Relaxed structures: P63/mmc Mg(0001) on P21/c MoO2(010)

3 cells of Mg(0001) on 1 of MoO2(010), with [01-10] along [100]; the film is strained by +3.6% and +1.4% in the plane and −1.2% along its normal. The learned potential PET-MAD placed the film on the substrate, for up to three pairs of terminations. DFT then relaxed up to 6 Å on each side of the interface, with the rest of the substrate held and the rest of the film rigid, and the same atoms of each slab alone.

The interface (Mg15Mo10O20), relaxed in r2SCAN+rVV10:
45
Lattice="5.5338 0 0 -2.6986 4.8711 0 0 0 38.4" pbc="T T F"
O 0.161 0.01 7.312
O -0.855 2.703 7.605
Mo 4.905 1.095 8.658
Mo -1.967 3.765 8.755
O 3.235 1.938 9.524
O 1.826 4.236 9.589
O 0.453 1.832 9.981
O -0.8 4.432 10.052
Mo 2.061 1.383 11.074
Mo 0.754 3.479 11.135
O 3.636 0.439 12.015
O 2.386 3.035 12.129
O 0.956 0.585 12.435
O -0.492 2.874 12.522
Mo 4.865 1.039 13.476
Mo -2.03 3.832 13.553
O 3.325 1.989 14.467
O 1.869 4.271 14.587
O 0.447 1.842 14.875
O -0.795 4.415 14.998
Mo 2.08 1.408 15.878
Mo 0.768 3.468 15.976
O 3.603 0.429 16.926
O 2.404 2.968 17.072
O 0.902 0.644 17.312
O -0.43 2.954 17.524
Mo 4.764 1.088 18.234
Mo -2.119 3.973 18.414
O 1.686 4.285 19.538
O 3.896 2.222 19.648
Mg 0.011 3.413 20.326
Mg 2.457 1.576 20.799
Mg 5.409 0.186 21.061
Mg 3.475 0.193 23.415
Mg 0.777 1.91 23.371
Mg 3.588 3.415 23.414
Mg 5.382 0.227 25.966
Mg 2.638 1.851 25.966
Mg -0.106 3.474 25.966
Mg 3.524 0.209 28.55
Mg 0.78 1.833 28.55
Mg 3.569 3.457 28.55
Mg 5.383 0.225 31.136
Mg 2.639 1.849 31.136
Mg -0.105 3.473 31.136

The strained slab of P63/mmc Mg(0001) alone (Mg15), relaxed in r2SCAN+rVV10:
15
Lattice="5.5338 0 0 -2.6986 4.8711 0 0 0 24" pbc="T T F"
Mg 5.223 0.34 6.848
Mg 2.478 1.962 6.847
Mg -0.264 3.587 6.845
Mg 3.353 0.32 9.425
Mg 0.608 1.944 9.428
Mg 3.396 3.57 9.425
Mg 5.225 0.343 11.986
Mg 2.481 1.966 11.986
Mg -0.264 3.59 11.986
Mg 3.366 0.325 14.57
Mg 0.622 1.948 14.57
Mg 3.412 3.572 14.57
Mg 5.226 0.341 17.155
Mg 2.482 1.965 17.155
Mg -0.262 3.589 17.155
